Relaxed point defects in CdS (P63mc)

Each is one defect in a periodic cell, named by the atoms that it adds and removes. Nearby atoms may have rearranged, and its site needn't be the most stable one. Unless it was free, the lattice is the bulk crystal's, which may come from another functional.

One interstitial H atom (Cd24HS24, charge +1), loosely relaxed in r2SCAN+rVV10:
49
Lattice="8.2896 0 -6.7334 -4.1448 7.179 -6.7334 4.1448 7.179 6.7334" pbc="T T T"
Cd 4.184 4.767 -10.076
Cd 1.634 8.128 -9.934
S 4.124 4.779 -7.557
S 6.21 8.344 -7.519
S 2.065 8.359 -7.527
Cd 4.155 9.574 -6.759
Cd 2.057 5.941 -6.696
Cd 6.195 5.94 -6.714
Cd -0.022 9.559 -6.698
Cd 8.285 9.567 -6.723
S 8.638 2.579 -4.337
S 4.142 2.449 -4.242
S -2.069 5.946 -4.245
S 2.076 5.992 -4.177
S 6.178 6.001 -4.19
S 0.019 9.583 -4.173
S 4.146 9.562 -4.231
S 8.281 9.573 -4.194
S 6.259 13.132 -4.228
Cd 0.011 4.789 -3.381
Cd 2.096 8.386 -3.363
Cd 6.209 8.398 -3.366
Cd 4.16 11.928 -3.394
Cd 4.134 4.815 -3.31
Cd 8.254 4.974 -3.287
Cd -1.913 8.225 -3.266
S 2.087 1.184 -0.873
S 10.313 8.345 -0.856
S 4.144 11.966 -0.86
S -0.022 4.788 -0.846
S 4.113 4.764 -0.794
S 8.248 4.787 -0.799
S 2.052 8.374 -0.835
S 6.177 8.36 -0.836
S -0.018 11.949 -0.832
Cd -0.041 2.355 -0.203
Cd 8.249 9.555 -0.058
Cd 2.061 13.149 -0.053
Cd 2.042 5.991 -0.012
Cd 6.166 5.985 0.021
Cd 10.352 5.961 -0.036
Cd 4.116 9.579 -0.02
H 1.448 3.198 1.992
S 2.09 5.991 2.53
S 6.247 5.997 2.548
S 4.135 9.587 2.518
Cd 2.073 8.385 3.329
Cd 6.2 8.403 3.317
Cd 4.173 4.811 3.374

One interstitial H atom (Cd48HS48, charge -1), relaxed in r2SCAN+rVV10:
97
Lattice="0 0 13.4667 12.4345 7.179 0 0 14.3581 0" pbc="T T T"
Cd 10.356 5.99 0.032
Cd 0.01 9.598 0.033
Cd 4.143 9.598 0.031
Cd 8.285 9.576 0.031
Cd 6.236 13.17 0.033
Cd 8.304 16.752 0.032
Cd 6.192 5.98 0.097
Cd 2.079 13.219 0.111
Cd 10.403 13.155 0.112
S 2.085 6.167 2.424
S 12.281 9.495 2.407
S 4.31 16.69 2.421
S 6.076 5.916 2.618
S 8.229 9.562 2.561
S 0.007 9.669 2.563
S 4.155 9.671 2.561
S 6.292 13.134 2.563
S 10.55 13.081 2.628
S 2.087 13.391 2.628
S 8.372 16.73 2.563
S 10.314 20.306 2.562
Cd 3.873 4.64 3.435
Cd 8.208 4.781 3.36
Cd 6.161 8.331 3.36
Cd 10.289 8.342 3.375
Cd 2.081 8.476 3.376
Cd 8.405 11.972 3.358
Cd 0.059 12.081 3.357
Cd 4.115 12.083 3.357
Cd 6.304 15.526 3.377
Cd 10.441 15.494 3.36
Cd 2.077 1.609 3.461
Cd 0.332 4.604 3.456
H 2.068 3.592 4.035
S 8.302 4.8 5.91
S 2.07 8.365 5.92
S 6.231 8.396 5.909
S 10.37 8.387 5.919
S -0.001 11.953 5.906
S 4.147 11.953 5.906
S 8.27 11.983 5.906
S 6.204 15.571 5.921
S 10.348 15.574 5.909
S 4.191 4.823 5.975
S 12.375 11.993 5.986
S 2.071 15.499 5.989
Cd 0.029 2.409 6.74
Cd 4.11 2.421 6.733
Cd 2.062 5.946 6.729
Cd 4.147 9.562 6.735
Cd 8.299 9.596 6.734
Cd 6.199 13.173 6.736
Cd 12.43 16.743 6.736
Cd 8.279 16.77 6.736
Cd 10.378 20.347 6.733
Cd 6.256 6.017 6.754
Cd 2.073 13.111 6.76
Cd 10.313 13.196 6.758
S 2.075 6.003 9.278
S 6.243 6.005 9.293
S 4.162 9.589 9.279
S 8.277 9.594 9.279
S 12.426 9.572 9.288
S 2.078 13.142 9.298
S 6.219 13.153 9.281
S 10.341 13.186 9.297
S 4.161 16.757 9.28
S 8.31 16.769 9.281
S 12.422 16.769 9.281
S 10.368 20.327 9.278
Cd 4.157 4.804 10.075
Cd 8.293 4.794 10.142
Cd 2.075 8.404 10.08
Cd 6.22 8.387 10.14
Cd 10.342 8.369 10.076
Cd 0.005 11.973 10.147
Cd 4.151 11.972 10.147
Cd 8.292 11.975 10.147
Cd 12.425 11.981 10.075
Cd 2.079 15.55 10.075
Cd 6.24 15.554 10.081
Cd 10.367 15.565 10.147
S 2.08 1.207 12.604
S 0 4.803 12.604
S 4.156 4.805 12.605
S 2.076 8.436 12.607
S 10.317 8.358 12.602
S 6.266 15.541 12.607
S 8.27 4.795 12.678
S 6.206 8.372 12.677
S 0.021 12.003 12.683
S 4.138 12.002 12.683
S 8.323 11.978 12.682
S 10.384 15.546 12.682
Cd 2.077 6.02 13.388
Cd 12.413 9.569 13.373
Cd 4.175 16.753 13.386

One interstitial H atom (Cd48HS48, atomic moments summing to 0.6 μB), relaxed in r2SCAN+rVV10:
97
Lattice="0 0 13.4667 12.4345 7.179 0 0 14.3581 0" pbc="T T T"
Cd 6.22 5.987 0.013
Cd 10.363 5.984 0
Cd 0.006 9.586 0.004
Cd 4.15 9.587 0.002
Cd 8.288 9.577 0
Cd 2.079 13.181 0.023
Cd 6.229 13.165 0.003
Cd 10.378 13.163 0.02
Cd 8.303 16.754 0.002
S 2.089 6.045 2.498
S 6.21 5.983 2.548
S 10.353 5.978 2.536
S 12.382 9.546 2.482
S 0.014 9.612 2.539
S 4.15 9.614 2.538
S 8.277 9.571 2.535
S 6.254 13.161 2.538
S 4.21 16.741 2.494
S 8.326 16.742 2.538
S 2.085 13.224 2.556
S 10.413 13.15 2.554
Cd 2.084 1.293 3.372
Cd 0.077 4.755 3.37
Cd 4.116 4.775 3.362
Cd 8.282 4.78 3.362
Cd 2.082 8.422 3.371
Cd 6.204 8.379 3.362
Cd 10.332 8.362 3.37
Cd 0.019 12.006 3.362
Cd 4.151 12.008 3.363
Cd 8.328 11.966 3.362
Cd 6.261 15.545 3.371
Cd 10.399 15.546 3.363
H 2.024 3.543 3.946
S 4.148 4.792 5.906
S 8.291 4.79 5.9
S 2.073 8.374 5.904
S 6.22 8.38 5.9
S 10.364 8.378 5.904
S 0.002 11.964 5.901
S 4.148 11.964 5.901
S 8.286 11.971 5.9
S 12.427 11.967 5.915
S 2.074 15.548 5.918
S 6.215 15.561 5.904
S 10.361 15.559 5.901
Cd 0.002 2.391 6.741
Cd 4.142 2.4 6.738
Cd 2.069 5.979 6.737
Cd 6.224 5.99 6.727
Cd 0 9.573 6.729
Cd 4.147 9.572 6.728
Cd 8.29 9.579 6.726
Cd 2.075 13.148 6.732
Cd 6.216 13.166 6.729
Cd 10.352 13.171 6.73
Cd 8.291 16.756 6.728
Cd 10.365 20.339 6.726
S 2.076 5.993 9.274
S 6.229 5.992 9.264
S 4.154 9.582 9.267
S 8.288 9.58 9.265
S 12.433 9.572 9.277
S 2.078 13.157 9.268
S 6.222 13.159 9.267
S 10.359 13.17 9.266
S 4.155 16.753 9.274
S 8.302 16.757 9.266
S 12.433 16.76 9.268
S 10.367 20.336 9.265
Cd 4.156 4.795 10.085
Cd 8.294 4.789 10.103
Cd 2.076 8.392 10.088
Cd 6.22 8.381 10.102
Cd 10.353 8.371 10.086
Cd 0.005 11.97 10.108
Cd 4.15 11.97 10.109
Cd 8.294 11.969 10.107
Cd 12.431 11.973 10.085
Cd 2.078 15.551 10.086
Cd 6.233 15.553 10.088
Cd 10.368 15.559 10.107
S 2.082 1.205 12.62
S 0.008 4.796 12.62
S 4.154 4.796 12.62
S 8.289 4.789 12.642
S 2.078 8.4 12.625
S 6.216 8.379 12.641
S 10.35 8.372 12.623
S 0.012 11.98 12.647
S 4.147 11.982 12.648
S 8.305 11.972 12.646
S 6.24 15.553 12.624
S 10.375 15.554 12.646
Cd 2.08 6 13.425
Cd 12.431 9.574 13.41
Cd 4.162 16.756 13.421

One interstitial Be atom (BeCd24S24, charge +2), relaxed in r2SCAN+rVV10:
49
Lattice="8.2896 0 -6.7334 -4.1448 7.179 -6.7334 4.1448 7.179 6.7334" pbc="T T T"
Be 4.156 7.187 -11.069
S 4.125 4.764 -7.515
S 2.057 8.384 -7.518
S 6.227 8.366 -7.525
Cd 2.064 5.986 -6.742
Cd 6.196 5.97 -6.741
Cd 4.148 9.559 -6.748
S 8.3 2.079 -4.256
S 4.048 2.467 -4.258
S -2.34 6.153 -4.254
S 8.299 9.455 -4.259
S 0.129 9.645 -4.258
S 6.515 13.333 -4.261
S 6.22 5.897 -4.218
S 1.998 6.045 -4.219
S 4.246 9.617 -4.225
Cd 0.034 4.768 -3.356
Cd 4.074 4.844 -3.391
Cd 8.306 4.817 -3.361
Cd 6.233 8.291 -3.385
Cd 2.171 8.428 -3.386
Cd 4.105 11.952 -3.356
Cd 5.973 1.344 -3.242
Cd -1.802 8.532 -3.245
Cd 8.3 11.682 -3.24
S 2.061 1.208 -0.884
S -0.038 4.791 -0.854
S 4.131 4.79 -0.872
S 8.288 4.752 -0.857
S 2.078 8.366 -0.87
S 6.2 8.358 -0.869
S 10.338 8.355 -0.89
S 0.012 11.95 -0.889
S 4.16 11.974 -0.856
Cd -0.03 2.384 -0.124
Cd 2.064 5.98 -0.06
Cd 6.203 5.969 -0.064
Cd 10.367 5.958 -0.123
Cd 4.141 9.558 -0.056
Cd 2.074 13.168 -0.121
Cd 4.104 2.417 -0.044
Cd 8.27 9.517 -0.045
Cd 0.034 9.575 -0.046
S 2.087 5.888 2.477
S 6.306 6.05 2.474
S 4.067 9.618 2.481
Cd 4.239 4.848 3.313
Cd 2.085 8.281 3.311
Cd 6.147 8.431 3.317

One interstitial Cu atom (Cd24CuS24, charge -1), relaxed in r2SCAN+rVV10:
49
Lattice="8.2896 0 -6.7334 -4.1448 7.179 -6.7334 4.1448 7.179 6.7334" pbc="T T T"
Cu 4.128 7.136 -11.686
Cd 4.163 4.749 -9.998
Cd 2.076 8.425 -10.01
Cd 6.259 8.393 -10.012
S 4.063 4.835 -7.485
S 6.196 8.284 -7.491
S 2.147 8.396 -7.491
Cd 8.286 2.016 -6.669
Cd 6.259 5.864 -6.722
Cd 1.927 5.98 -6.72
Cd -2.398 6.148 -6.692
Cd 4.208 9.663 -6.723
Cd 6.49 13.321 -6.709
S 4.226 2.415 -4.282
S -0.008 9.516 -4.286
S 8.266 9.625 -4.282
S 2.061 5.952 -4.172
S 6.266 6.01 -4.175
S 4.129 9.632 -4.173
S -2.017 5.953 -4.051
S 6.2 13.167 -4.065
S 8.325 2.473 -4.044
Cd 4.179 4.794 -3.42
Cd 2.074 8.369 -3.416
Cd 6.218 8.418 -3.413
Cd 8.356 4.885 -3.252
Cd 4.085 12.007 -3.252
Cd 0.043 4.701 -3.243
S 10.236 8.435 -1.055
S -0.026 11.812 -1.057
S 2.188 1.258 -1.049
S 4.206 4.805 -0.88
S 2.053 8.281 -0.879
S 6.146 8.422 -0.877
S -0.013 4.536 -0.722
S 8.461 4.896 -0.727
S 3.923 12.065 -0.73
Cd 4.173 2.403 -0.082
Cd 2.035 5.863 -0.096
Cd 6.291 6.013 -0.094
Cd -0.002 9.521 -0.079
Cd 4.055 9.629 -0.092
Cd 8.251 9.58 -0.079
S 2.079 6.001 2.43
S 6.229 5.974 2.434
S 4.183 9.579 2.434
Cd 4.145 4.765 3.181
Cd 2.081 8.408 3.184
Cd 6.27 8.379 3.19

One interstitial Cu atom (Cd48CuS48, charge +1), relaxed in r2SCAN+rVV10:
97
Lattice="0 0 13.4667 12.4345 7.179 0 0 14.3581 0" pbc="T T T"
Cu 0.009 0.008 2.471
S 0.005 2.309 2.512
S 4.228 2.443 2.491
S 2.086 5.938 2.525
S 6.266 6.018 2.522
S 0.009 9.491 2.495
S 4.107 9.6 2.525
S 8.223 9.621 2.495
S 10.366 13.117 2.525
S 2.003 13.212 2.51
S 6.185 13.197 2.525
S 8.343 16.776 2.523
S 10.447 20.388 2.507
Cd 0.008 4.787 3.374
Cd 4.2 4.825 3.366
Cd 8.306 4.796 3.366
Cd 2.086 8.325 3.368
Cd 6.174 8.405 3.366
Cd 4.148 11.975 3.372
Cd 8.252 12.003 3.368
Cd 10.366 15.505 3.367
Cd 6.276 15.585 3.366
Cd 2.255 1.307 3.465
Cd 10.194 8.478 3.466
Cd 0.011 11.77 3.465
S -0.001 4.775 5.891
S 4.153 4.787 5.893
S 8.298 4.792 5.886
S 2.069 8.366 5.895
S 6.208 8.383 5.894
S 4.134 11.971 5.89
S 8.278 11.968 5.895
S 10.364 15.544 5.894
S 6.222 15.563 5.893
S 2.083 1.203 5.951
S 10.349 8.382 5.953
S 12.432 19.129 5.953
Cd 2.077 5.974 6.726
Cd 6.221 5.99 6.722
Cd 4.134 9.572 6.726
Cd 6.211 13.171 6.725
Cd 10.356 13.152 6.727
Cd 8.298 16.752 6.722
Cd 0 2.405 6.757
Cd 4.175 2.411 6.755
Cd 10.348 5.976 6.758
Cd 8.255 9.591 6.755
Cd 2.08 13.154 6.757
Cd 12.433 16.712 6.754
S -0.001 2.394 9.283
S 4.156 2.399 9.279
S 2.072 5.975 9.256
S 6.223 5.985 9.253
S 0.001 9.556 9.278
S 4.139 9.575 9.256
S 8.277 9.579 9.279
S 2.075 13.16 9.283
S 6.212 13.163 9.255
S 10.363 13.154 9.257
S 8.296 16.753 9.253
S 10.359 20.337 9.284
Cd 2.082 1.202 10.08
Cd 0 4.793 10.096
Cd 4.151 4.797 10.084
Cd 2.08 8.364 10.087
Cd 6.204 8.373 10.085
Cd 10.35 8.38 10.079
Cd 0.001 11.951 10.078
Cd 4.153 11.96 10.094
Cd 8.284 11.976 10.087
Cd 10.355 15.543 10.086
Cd 6.23 15.553 10.083
Cd 8.28 19.137 10.092
S 2.076 1.202 12.624
S 4.151 4.795 12.621
S 8.277 4.778 12.633
S 2.074 8.363 12.624
S 6.203 8.378 12.622
S 10.35 8.376 12.623
S 0 11.955 12.622
S 4.153 11.959 12.635
S 8.281 11.973 12.624
S 12.432 11.972 12.637
S 10.357 15.543 12.623
S 6.226 15.556 12.621
Cd 4.156 2.401 13.413
Cd 6.213 5.992 13.449
Cd -0.001 9.555 13.418
Cd 8.273 9.579 13.418
Cd 12.427 9.577 13.394
Cd 2.08 13.157 13.391
Cd 8.294 16.741 13.449
Cd 10.351 20.33 13.389
Cd 2.079 5.977 13.451
Cd 4.135 9.565 13.451
Cd 6.218 13.17 13.45
Cd 10.352 13.158 13.451

One interstitial B atom (BCd24S24, charge +3), relaxed in r2SCAN+rVV10:
49
Lattice="8.2896 0 -6.7334 -4.1448 7.179 -6.7334 4.1448 7.179 6.7334" pbc="T T T"
B 4.163 7.189 -11.055
S 4.134 4.762 -7.497
S 2.055 8.377 -7.504
S 6.234 8.378 -7.508
Cd 2.071 5.98 -6.768
Cd 6.197 5.985 -6.767
Cd 4.143 9.555 -6.781
S 8.307 1.85 -4.251
S -2.534 6.274 -4.256
S 4.219 9.583 -4.252
S 6.717 13.448 -4.26
S 4.019 2.489 -4.244
S 6.2 5.943 -4.241
S 2.035 6.035 -4.241
S 8.295 9.42 -4.236
S 0.176 9.663 -4.244
Cd 4.111 4.858 -3.369
Cd 6.195 8.321 -3.357
Cd 2.17 8.381 -3.36
Cd 5.909 1.38 -3.198
Cd 0.358 4.591 -3.188
Cd 8.287 5.192 -3.197
Cd -1.726 8.576 -3.199
Cd 8.314 11.611 -3.192
Cd 3.787 11.751 -3.192
S 2.083 1.224 -0.852
S 4.134 4.793 -0.86
S 2.084 8.364 -0.852
S 10.322 8.362 -0.856
S 0.014 11.928 -0.855
S -0.013 4.771 -0.755
S 8.295 4.786 -0.763
S 6.201 8.355 -0.849
S 4.13 11.958 -0.757
Cd -0.032 2.344 -0.116
Cd 10.403 5.974 -0.114
Cd 2.043 13.194 -0.123
Cd 4.124 2.432 -0.017
Cd 2.09 5.994 -0.026
Cd 6.177 5.98 -0.023
Cd 4.148 9.526 -0.011
Cd 8.255 9.522 -0.019
Cd 0.048 9.558 -0.01
S 2.099 5.928 2.503
S 6.259 6.041 2.506
S 4.096 9.577 2.515
Cd 4.192 4.846 3.36
Cd 2.1 8.314 3.357
Cd 6.173 8.396 3.36

One interstitial B atom (BCd24S24, charge +1), loosely relaxed in r2SCAN+rVV10:
49
Lattice="8.2896 0 -6.7334 -4.1448 7.179 -6.7334 4.1448 7.179 6.7334" pbc="T T T"
S 3.181 6.365 -11.086
B 5.042 6.537 -10.914
Cd 6.036 8.367 -10.157
S 2.072 8.447 -7.592
S 6.205 8.467 -7.586
S 4.154 4.758 -7.407
Cd 4.151 9.662 -6.811
Cd 8.233 2.556 -6.678
Cd 2.129 6.1 -6.73
Cd 6.216 6.115 -6.715
Cd 8.269 9.606 -6.721
Cd 4.115 2.336 -6.606
S -2.265 5.053 -4.577
S 4.086 9.552 -4.259
S 8.309 2.825 -4.189
S 2.059 6.005 -4.209
S 6.075 5.967 -4.19
S 8.145 9.273 -4.205
S -0.085 9.496 -4.202
S 4.162 2.289 -4.099
Cd 6.417 1.431 -3.368
Cd 0.005 4.854 -3.393
Cd 1.999 8.379 -3.352
Cd 2.052 1.203 -3.265
Cd 4.072 4.706 -3.343
Cd 6.025 8.278 -3.276
Cd 3.714 11.742 -3.252
Cd 8.245 5.111 -3.231
Cd 8.075 11.417 -3.052
S 0.018 11.913 -1.01
S -0.054 4.908 -0.892
S 4.242 12.002 -0.859
S 4.103 4.796 -0.808
S 2.071 8.447 -0.827
S 6.175 8.419 -0.774
S 10.36 8.462 -0.803
S 1.993 1.246 -0.742
S 8.348 4.938 -0.689
Cd 2.071 13.166 -0.285
Cd 10.535 6.052 -0.112
Cd 4.124 2.397 0.013
Cd 2.034 6.046 -0.026
Cd 6.165 6.013 -0.011
Cd 4.115 9.609 0.07
S 6.14 6.024 2.534
S 2.046 6.103 2.504
S 4.19 9.604 2.583
Cd 4.015 4.73 3.196
Cd 2.112 8.45 3.391

One interstitial B atom (BCd24S24, charge +2, atomic moments summing to 0.6 μB), loosely relaxed in r2SCAN+rVV10:
49
Lattice="8.2896 0 -6.7334 -4.1448 7.179 -6.7334 4.1448 7.179 6.7334" pbc="T T T"
S 3.072 6.414 -11.045
B 4.849 6.618 -10.898
Cd 6.055 8.537 -10.116
S 2.054 8.444 -7.556
S 6.164 8.378 -7.609
S 4.133 4.754 -7.438
Cd 2.098 6.078 -6.761
Cd 4.144 9.631 -6.78
Cd 8.237 2.508 -6.725
Cd 6.202 6.034 -6.701
S -2.178 5.404 -4.439
S 8.189 9.323 -4.276
S 8.27 2.747 -4.214
S 2.097 6.009 -4.243
S 6.143 5.952 -4.184
S -0.061 9.491 -4.205
S 4.124 9.534 -4.246
S 4.102 2.334 -4.116
Cd 2.034 8.36 -3.362
Cd 2.01 1.211 -3.28
Cd 6.301 1.505 -3.303
Cd 4.107 4.745 -3.344
Cd 0.172 4.795 -3.288
Cd 6.097 8.28 -3.296
Cd 3.71 11.724 -3.261
Cd 8.291 5.058 -3.231
Cd 8.12 11.42 -3.079
S 0.005 11.892 -0.957
S 4.221 11.974 -0.859
S 1.995 1.222 -0.752
S 4.109 4.791 -0.815
S -0.025 4.887 -0.828
S 2.079 8.416 -0.844
S 6.183 8.394 -0.795
S 10.336 8.468 -0.815
S 8.339 4.891 -0.695
Cd 2.069 13.138 -0.307
Cd 10.497 6.06 -0.196
Cd -0.035 9.533 -0.071
Cd 4.102 2.407 0.002
Cd 2.069 6.038 0.007
Cd 6.168 5.996 -0.016
Cd 4.126 9.579 0.04
Cd 8.236 9.519 0.115
S 6.152 6.028 2.53
S 2.076 6.077 2.533
S 4.148 9.633 2.559
Cd 4.062 4.733 3.232
Cd 2.102 8.438 3.382

One interstitial C atom (CCd24S24, charge +2), loosely relaxed in r2SCAN+rVV10:
49
Lattice="8.2896 0 -6.7334 -4.1448 7.179 -6.7334 4.1448 7.179 6.7334" pbc="T T T"
Cd 4.209 4.722 -10.035
Cd 6.245 8.328 -10.036
Cd 1.611 8.018 -9.799
S 4.151 4.748 -7.514
S 6.245 8.334 -7.53
S 2.087 8.336 -7.428
Cd 6.194 5.96 -6.723
Cd 4.199 9.517 -6.711
Cd 8.305 9.532 -6.69
Cd 6.267 13.121 -6.675
Cd 2.092 5.913 -6.634
Cd 0.017 9.567 -6.608
S 7.448 2.886 -4.87
S 4.222 2.397 -4.24
S -2.081 5.978 -4.184
S 6.22 5.979 -4.175
S 4.116 9.536 -4.193
S 8.257 9.528 -4.158
S 6.264 13.068 -4.155
C 8.565 2.184 -4.103
S 2.157 5.977 -4.119
S -0.004 9.539 -4.103
Cd 0.032 4.904 -3.379
Cd 4.183 4.749 -3.274
Cd 2.082 8.361 -3.279
Cd 6.155 8.391 -3.315
Cd 0.07 11.924 -3.279
Cd 4.182 11.868 -3.293
Cd 8.372 5.401 -3.103
Cd 0.095 2.292 -1.036
S 2.232 1.091 -0.882
S 10.341 8.294 -0.88
S 4.169 4.728 -0.772
S -0.006 4.771 -0.804
S 6.203 8.307 -0.78
S 0.012 11.919 -0.77
S 4.187 11.906 -0.763
S 8.313 4.751 -0.744
S 2.099 8.357 -0.748
Cd 8.277 9.522 -0.068
Cd 2.097 5.945 -0.039
Cd 2.094 13.077 0.017
Cd 6.213 5.928 0.071
Cd 4.168 9.532 0.094
S 2.185 5.941 2.505
S 6.278 5.905 2.585
S 4.204 9.596 2.683
Cd 2.061 8.35 3.26
Cd 6.323 8.301 3.274

One interstitial C atom (CCd24S24, charge +4), relaxed in r2SCAN+rVV10:
49
Lattice="8.2896 0 -6.7334 -4.1448 7.179 -6.7334 4.1448 7.179 6.7334" pbc="T T T"
S 2.681 6.338 -11.001
S 5.658 6.333 -10.986
C 4.168 7.193 -11.029
S 4.174 8.913 -10.985
S 4.133 4.774 -7.541
S 2.07 8.367 -7.546
S 6.222 8.374 -7.546
Cd 2.068 5.976 -6.786
Cd 6.196 5.983 -6.792
Cd 4.143 9.56 -6.797
S 3.967 2.529 -4.258
S 6.175 5.945 -4.271
S 2.025 6.045 -4.266
S 8.288 9.352 -4.251
S 4.222 9.579 -4.276
S 0.239 9.689 -4.256
Cd 4.097 4.894 -3.359
Cd 6.164 8.308 -3.351
Cd 2.022 1.212 -3.348
Cd 2.201 8.364 -3.346
Cd 5.827 1.426 -3.205
Cd 8.247 5.282 -3.172
Cd -1.641 8.629 -3.196
Cd 8.308 11.517 -3.204
Cd 3.725 11.687 -3.152
Cd 0.442 4.562 -3.148
S 4.134 4.806 -0.859
S 6.188 8.35 -0.852
S 2.112 1.237 -0.815
S 8.272 4.795 -0.752
S 2.093 8.352 -0.848
S 10.302 8.38 -0.819
S 0.019 11.906 -0.818
S 0.006 4.781 -0.73
S 4.13 11.932 -0.732
Cd -0.027 2.348 -0.204
Cd 10.398 5.97 -0.226
Cd 2.053 13.196 -0.201
Cd 4.171 2.455 -0.021
Cd 2.109 6 0.018
Cd 6.161 5.992 0.01
Cd 0.047 9.513 -0.019
Cd 4.145 9.502 0.026
Cd 8.213 9.545 -0.025
S 2.098 5.912 2.543
S 6.27 6.045 2.535
S 4.091 9.573 2.55
Cd 4.203 4.857 3.382
Cd 2.106 8.302 3.379

One interstitial C atom (CCd24S24, charge -2), loosely relaxed in r2SCAN+rVV10:
49
Lattice="8.2896 0 -6.7334 -4.1448 7.179 -6.7334 4.1448 7.179 6.7334" pbc="T T T"
Cd 4.052 4.766 -9.962
Cd 2.083 8.367 -9.94
S 6.261 8.264 -7.859
S 3.992 4.852 -7.436
S 2.32 8.357 -7.428
Cd 6.173 6.024 -6.781
Cd 8.257 2.136 -6.727
Cd 4.131 2.465 -6.727
Cd 1.84 6.011 -6.654
C -2.437 8.044 -6.69
Cd 8.158 9.353 -6.711
Cd 4.442 9.5 -6.715
Cd 6.132 13.141 -6.655
Cd -2.01 8.34 -4.504
S 4.258 2.451 -4.229
S 6.215 6.043 -4.204
S 4.17 9.615 -4.153
S 8.231 9.564 -4.171
S 0.161 9.673 -4.217
S 8.187 2.433 -4.075
S 2.004 5.959 -4.108
S 6.148 13.165 -4.112
S -2.123 5.773 -4
Cd 2.124 1.311 -3.427
Cd 4.157 4.816 -3.395
Cd 10.299 8.36 -3.358
Cd 8.227 4.769 -3.283
Cd 2.111 8.369 -3.32
Cd 6.19 8.38 -3.275
Cd -0.034 4.731 -3.193
Cd 4.064 12.004 -3.247
S 2.981 1.233 -1.138
S 4.174 5.034 -0.86
S 2.047 8.321 -0.776
S 10.193 8.305 -0.845
S -0.262 11.733 -0.801
S -0.074 4.636 -0.68
S 8.206 4.748 -0.734
S 6.167 8.455 -0.748
S 3.937 11.968 -0.727
Cd 4.586 2.722 0.018
Cd 1.969 5.902 0.027
Cd 6.247 6.083 0.107
Cd 4.06 9.597 0.067
Cd 1.681 13.058 0.111
S 2.009 5.968 2.565
S 6.153 6.026 2.618
S 4.112 9.533 2.602
Cd 4.08 4.814 3.444

One interstitial C atom (CCd24S24, charge -1, atomic moments summing to 0.5 μB), loosely relaxed in r2SCAN+rVV10:
49
Lattice="8.2896 0 -6.7334 -4.1448 7.179 -6.7334 4.1448 7.179 6.7334" pbc="T T T"
Cd 4.454 4.548 -9.895
S 2.115 8.509 -7.705
S 6.257 8.411 -7.613
S 4.345 4.768 -7.378
Cd 2.067 6 -7.271
Cd 4.174 9.623 -6.816
Cd 4.217 2.357 -6.664
Cd 6.387 6.05 -6.706
Cd 6.262 13.248 -6.491
S 2.077 5.988 -4.548
C 6.351 13.774 -4.422
S 8.454 2.637 -4.296
S 4.122 9.451 -4.282
S 8.412 9.501 -4.308
S 0.038 9.597 -4.279
S 4.15 2.516 -4.16
S -2.078 6.023 -4.164
S 6.298 6.071 -4.176
Cd 6.367 1.382 -3.56
Cd 0.092 4.841 -3.539
Cd 4.12 4.94 -3.511
Cd 2.037 8.253 -3.504
Cd 2.18 1.188 -3.362
Cd -2.065 8.446 -3.418
Cd 6.281 8.485 -3.394
Cd 8.394 4.945 -3.33
Cd 3.835 11.694 -3.204
S 6.205 12.552 -3.214
S 0.079 4.841 -0.98
S 2.095 8.368 -0.958
S 4.187 4.837 -0.946
S 6.269 8.42 -0.857
S 10.412 8.417 -0.886
S -0.082 11.996 -0.91
S 2.096 1.197 -0.833
S 8.396 4.86 -0.822
S 3.953 11.896 -0.673
Cd 4.185 2.434 -0.096
Cd 0.025 2.468 -0.086
Cd 2.125 5.996 -0.079
Cd 6.274 5.988 -0.096
Cd 0.059 9.618 -0.114
Cd 4.15 9.493 0.019
Cd 1.916 13.18 0.044
S 2.171 6.033 2.438
S 6.264 5.997 2.464
S 4.238 9.566 2.541
Cd 4.189 4.801 3.308
Cd 2.182 8.368 3.355

One interstitial C atom (CCd24S24, charge +3, atomic moments summing to 0.5 μB), loosely relaxed in r2SCAN+rVV10:
49
Lattice="8.2896 0 -6.7334 -4.1448 7.179 -6.7334 4.1448 7.179 6.7334" pbc="T T T"
C 4.16 7.187 -11.073
S 2.647 6.31 -11.006
S 4.137 4.756 -7.499
S 2.049 8.383 -7.506
S 6.235 8.386 -7.511
Cd 2.074 5.981 -6.794
Cd 6.2 5.988 -6.793
Cd 4.14 9.558 -6.795
S 8.304 1.76 -4.28
S 6.2 5.94 -4.261
S 2.041 6.037 -4.262
S -2.611 6.315 -4.265
S 4.215 9.581 -4.264
S 4.007 2.49 -4.247
S 8.296 9.403 -4.242
S 0.181 9.67 -4.243
Cd 4.115 4.863 -3.375
Cd 6.187 8.318 -3.366
Cd 2.17 8.375 -3.362
Cd 5.899 1.393 -3.196
Cd 0.413 4.567 -3.179
Cd 8.283 5.247 -3.176
Cd -1.721 8.583 -3.198
Cd 8.307 11.59 -3.19
Cd 3.746 11.724 -3.179
S 4.123 4.794 -0.866
S 6.202 8.347 -0.858
S 2.088 8.371 -0.855
S 10.326 8.365 -0.851
S 2.083 1.218 -0.842
S -0.004 4.777 -0.76
S 8.289 4.794 -0.755
S 0.015 11.938 -0.84
S 4.131 11.951 -0.757
Cd -0.027 2.354 -0.1
Cd 10.399 5.977 -0.083
Cd 2.053 13.189 -0.082
Cd 4.116 2.435 -0.016
Cd 2.09 6.006 -0.016
Cd 6.164 5.976 -0.018
Cd 4.157 9.523 -0.008
Cd 8.255 9.515 -0.022
Cd 0.05 9.566 -0.017
S 2.105 5.926 2.508
S 6.253 6.038 2.507
S 4.101 9.569 2.517
Cd 4.191 4.846 3.382
Cd 2.106 8.313 3.369
Cd 6.175 8.386 3.378
